Relaxed structures: Fm-3m MgO(100) on Pa-3 MgSe2(100)

5 cells of MgO(100) on 1 of MgSe2(100), with [031] along [010]; the film is strained by −2.6% and −2.6% in the plane and +1.7% along its normal. The learned potential PET-MAD placed the film on the substrate, for up to three pairs of terminations. DFT then relaxed up to 6 Å on each side of the interface, with the rest of the substrate held and the rest of the film rigid, and the same atoms of each slab alone.

The interface (57 Mg, 45 O and 24 Se atoms), relaxed in r2SCAN+rVV10:
126
Lattice="6.4411 0 0 0 6.4411 0 0 0 51.2" pbc="T T F"
Se 5.731 0.814 6.842
Se 3.928 4.031 6.838
Mg 3.337 0.027 7.768
Mg 6.322 3.251 7.768
Se 2.534 2.607 8.159
Se 0.686 5.831 8.162
Se 5.732 2.509 10.193
Se 3.929 5.727 10.194
Mg 3.185 3.2 10.785
Mg 0.034 6.424 10.788
Se 2.534 0.686 11.513
Se 0.686 3.907 11.513
Se 5.755 0.686 13.361
Se 3.907 3.907 13.361
Mg 3.22 0 14.047
Mg 0 3.22 14.047
Se 2.534 2.534 14.733
Se 0.686 5.755 14.733
Se 5.755 2.534 16.582
Se 3.907 5.755 16.582
Mg 0 0 17.268
Mg 3.22 3.22 17.268
Se 2.534 0.686 17.954
Se 0.686 3.907 17.954
Se 5.766 0.723 19.792
Se 3.915 3.941 19.783
Mg 3.263 0.018 20.529
Mg 6.419 3.24 20.53
Se 2.539 2.563 21.141
Se 0.706 5.779 21.142
Se 5.765 2.689 23.166
Se 3.938 5.886 23.167
Mg 0.112 0.135 23.569
Mg 3.139 3.341 23.575
Se 2.507 0.907 24.396
Se 0.747 4.117 24.466
O 4.313 0.067 27.317
Mg 2.379 0.711 27.274
O 0.428 1.35 27.251
Mg 4.941 2.003 27.34
O 3.014 2.662 27.274
Mg 1.065 3.291 27.286
O 1.724 5.221 27.302
O 5.569 3.933 27.35
Mg 3.658 4.587 27.371
Mg 6.229 5.856 27.362
O 2.365 0.718 29.445
Mg 0.44 1.363 29.45
Mg 3.007 2.646 29.449
Mg 4.297 0.075 29.458
O 4.944 2.001 29.46
O 1.081 3.289 29.451
Mg 5.59 3.933 29.461
O 3.651 4.581 29.471
Mg 1.722 5.225 29.456
O 6.235 5.873 29.465
O 4.3 0.075 31.595
Mg 2.368 0.719 31.594
O 0.437 1.363 31.594
Mg 4.945 2.006 31.595
O 3.012 2.65 31.594
Mg 1.081 3.295 31.594
O 5.59 3.939 31.595
Mg 3.656 4.582 31.596
O 1.724 5.228 31.595
Mg 6.233 5.873 31.596
Mg 4.302 0.077 33.732
O 2.369 0.721 33.732
Mg 0.437 1.365 33.732
O 4.946 2.009 33.732
Mg 3.014 2.653 33.732
O 1.081 3.297 33.732
Mg 5.59 3.941 33.732
O 3.658 4.585 33.732
Mg 1.725 5.229 33.732
O 6.234 5.874 33.732
O 4.302 0.077 35.861
Mg 2.369 0.721 35.861
O 0.437 1.365 35.861
Mg 4.946 2.009 35.861
O 3.014 2.653 35.861
Mg 1.081 3.297 35.861
O 5.59 3.941 35.861
Mg 3.658 4.585 35.861
O 1.725 5.229 35.861
Mg 6.234 5.874 35.861
Mg 4.302 0.077 37.989
O 2.369 0.721 37.989
Mg 0.437 1.365 37.989
O 4.946 2.009 37.989
Mg 3.014 2.653 37.989
O 1.081 3.297 37.989
Mg 5.59 3.941 37.989
O 3.658 4.585 37.989
Mg 1.725 5.229 37.989
O 6.234 5.874 37.989
O 4.3 0.076 40.102
Mg 2.368 0.72 40.121
O 0.435 1.364 40.102
Mg 4.944 2.008 40.121
O 3.012 2.652 40.102
Mg 1.079 3.296 40.121
O 5.588 3.941 40.102
Mg 3.656 4.584 40.121
O 1.723 5.229 40.102
Mg 6.232 5.872 40.121
Mg 4.298 0.075 42.246
O 2.366 0.719 42.227
Mg 0.434 1.363 42.246
O 4.942 2.007 42.227
Mg 3.01 2.651 42.246
O 1.078 3.296 42.227
Mg 5.587 3.94 42.246
O 3.654 4.584 42.227
Mg 1.722 5.228 42.246
O 6.231 5.872 42.227
O 4.298 0.075 44.378
Mg 2.365 0.719 44.367
O 0.433 1.363 44.378
Mg 4.942 2.007 44.367
O 3.01 2.651 44.378
Mg 1.077 3.295 44.367
O 5.586 3.939 44.378
Mg 3.654 4.583 44.367
O 1.722 5.228 44.378
Mg 6.23 5.872 44.367

The strained slab of Fm-3m MgO(100) alone (45 Mg and 45 O atoms), relaxed in r2SCAN+rVV10:
90
Lattice="6.4411 0 0 0 6.4411 0 0 0 30.24" pbc="T T F"
O 4.32 0.11 6.56
Mg 2.388 0.754 6.598
O 0.456 1.399 6.56
Mg 4.965 2.043 6.598
O 3.032 2.687 6.56
Mg 1.1 3.331 6.598
O 5.609 3.975 6.56
Mg 3.676 4.619 6.598
O 1.744 5.263 6.56
Mg 6.253 5.907 6.598
Mg 4.321 0.11 8.715
O 2.388 0.754 8.722
Mg 0.456 1.399 8.715
O 4.965 2.043 8.722
Mg 3.032 2.687 8.715
O 1.1 3.331 8.722
Mg 5.609 3.975 8.715
O 3.676 4.619 8.722
Mg 1.744 5.263 8.715
O 6.253 5.907 8.722
O 4.321 0.111 10.855
Mg 2.388 0.755 10.855
O 0.456 1.399 10.855
Mg 4.965 2.043 10.855
O 3.033 2.687 10.855
Mg 1.1 3.331 10.855
O 5.609 3.975 10.855
Mg 3.677 4.619 10.855
O 1.744 5.263 10.855
Mg 6.253 5.907 10.855
Mg 4.321 0.111 12.991
O 2.389 0.755 12.991
Mg 0.456 1.399 12.991
O 4.965 2.043 12.991
Mg 3.033 2.687 12.991
O 1.101 3.331 12.991
Mg 5.609 3.975 12.991
O 3.677 4.619 12.991
Mg 1.745 5.263 12.991
O 6.253 5.908 12.991
O 4.321 0.111 15.12
Mg 2.389 0.755 15.12
O 0.456 1.399 15.12
Mg 4.965 2.043 15.12
O 3.033 2.687 15.12
Mg 1.101 3.331 15.12
O 5.609 3.975 15.12
Mg 3.677 4.619 15.12
O 1.745 5.263 15.12
Mg 6.253 5.908 15.12
Mg 4.321 0.111 17.248
O 2.389 0.755 17.248
Mg 0.456 1.399 17.248
O 4.965 2.043 17.248
Mg 3.033 2.687 17.248
O 1.101 3.331 17.248
Mg 5.609 3.975 17.248
O 3.677 4.619 17.248
Mg 1.745 5.263 17.248
O 6.253 5.908 17.248
O 4.319 0.11 19.36
Mg 2.387 0.754 19.38
O 0.455 1.398 19.36
Mg 4.963 2.042 19.38
O 3.031 2.686 19.36
Mg 1.099 3.33 19.38
O 5.607 3.975 19.36
Mg 3.675 4.618 19.38
O 1.743 5.263 19.36
Mg 6.251 5.907 19.38
Mg 4.318 0.109 21.505
O 2.385 0.753 21.486
Mg 0.453 1.397 21.505
O 4.962 2.042 21.486
Mg 3.029 2.685 21.505
O 1.097 3.33 21.486
Mg 5.606 3.974 21.505
O 3.674 4.618 21.486
Mg 1.741 5.262 21.505
O 6.25 5.906 21.486
O 4.317 0.109 23.637
Mg 2.385 0.753 23.626
O 0.453 1.397 23.637
Mg 4.961 2.041 23.626
O 3.029 2.685 23.637
Mg 1.097 3.329 23.626
O 5.606 3.973 23.637
Mg 3.673 4.617 23.626
O 1.741 5.262 23.637
Mg 6.249 5.905 23.626
